Relaxed crystal structures

GeI3 (R-3), relaxed in rev-vdW-DF2:
{"group": "R-3", "cell": {"a": 7.201, "c": 22.39}, "sites": [["Ge", "6c", 0, 0, 0.0553], ["I", "18f", -0.0086, 0.3313, 0.755]]}

CsGeI3 (R3m), relaxed in rev-vdW-DF2:
{"group": "R3m", "cell": {"a": 8.352, "c": 10.487}, "sites": [["Cs", "3a", 0, 0, 0], ["Ge", "3a", 0, 0, 0.4699], ["I", "9b", 0.1671, -0.1671, 0.3356]]}

GeI4 (I-43m), relaxed in rev-vdW-DF2:
{"group": "I-43m", "cell": {"a": 7.885}, "sites": [["Ge", "2a", 0, 0, 0], ["I", "8c", 0.1862, 0.1862, 0.1862]]}

PtGeI6 (R-3), relaxed in rev-vdW-DF2:
{"group": "R-3", "cell": {"a": 6.94, "c": 19.648}, "sites": [["Pt", "3a", 0, 0, 0], ["Ge", "3b", 0, 0, 0.5], ["I", "18f", 0.3301, 0.3083, 0.0795]]}

PtGeI6 (R3), relaxed in rev-vdW-DF2:
{"group": "R3", "cell": {"a": 7.141, "c": 19.223}, "sites": [["Pt", "3a", 0, 0, 0], ["Ge", "3a", "2/3", "1/3", 0.0052], ["I", "9b", 0.2895, -0.028, 0.0833], ["I", "9b", 0.3164, 0.2966, -0.0846]]}

PtGeI6 (R-3), relaxed in rev-vdW-DF2:
{"group": "R-3", "cell": {"a": 12.073, "c": 7.279}, "sites": [["Pt", "3a", 0, 0, 0], ["Ge", "3b", 0, 0, 0.5], ["I", "18f", 0.0441, 0.2003, 0.2165]]}

TiGeI6 (R-3), relaxed in rev-vdW-DF2:
{"group": "R-3", "cell": {"a": 12.242, "c": 7.196}, "sites": [["Ti", "3a", 0, 0, 0], ["Ge", "3b", 0, 0, 0.5], ["I", "18f", 0.0053, 0.1849, 0.2261]]}

PtGeI6 (R-3), relaxed in r2SCAN+D4:
{"group": "R-3", "cell": {"a": 12.3, "c": 7.227}, "sites": [["Pt", "3a", 0, 0, 0], ["Ge", "3b", 0, 0, 0.5], ["I", "18f", 0.0446, 0.1961, 0.217]]}

PdGeI4 (I4/mcm), relaxed in rev-vdW-DF2:
{"group": "I4/mcm", "cell": {"a": 7.527, "c": 13.835}, "sites": [["Ge", "4a", 0, 0, 0.25], ["Pd", "4d", 0, 0.5, 0], ["I", "16l", 0.1793, 0.6793, 0.1324]]}

PdGeI6 (R-3), relaxed in rev-vdW-DF2:
{"group": "R-3", "cell": {"a": 12.012, "c": 7.273}, "sites": [["Pd", "3a", 0, 0, 0], ["Ge", "3b", 0, 0, 0.5], ["I", "18f", 0.0517, 0.2045, 0.2174]]}

PdGeI6 (R3), relaxed in rev-vdW-DF2:
{"group": "R3", "cell": {"a": 7.087, "c": 19.062}, "sites": [["Pd", "3a", 0, 0, 0], ["Ge", "3a", "2/3", "1/3", 0.0044], ["I", "9b", 0.2924, -0.0287, 0.0843], ["I", "9b", 0.3202, 0.3012, -0.0864]]}

PtGeI4Br2 (P1), relaxed in rev-vdW-DF2:
{"group": "P1", "cell": {"a": 7.024, "b": 7.069, "c": 7.35, "alpha": 90.24, "beta": 62.89, "gamma": 120.9}, "sites": [["Pt", "1a", 0, 0, 0], ["Ge", "1a", 0.6366, 0.3153, 0.0158], ["Br", "1a", 0.1243, -0.103, 0.2404], ["I", "1a", -0.1336, 0.2426, 0.2527], ["I", "1a", -0.4849, -0.3732, 0.2545], ["Br", "1a", 0.471, 0.3651, -0.2419], ["I", "1a", -0.1279, 0.0964, -0.2626], ["I", "1a", 0.1418, -0.2379, -0.2572]]}

GeBr4 (I-43m), relaxed in rev-vdW-DF2:
{"group": "I-43m", "cell": {"a": 7.364}, "sites": [["Ge", "2a", 0, 0, 0], ["Br", "8c", 0.1807, 0.1807, 0.1807]]}
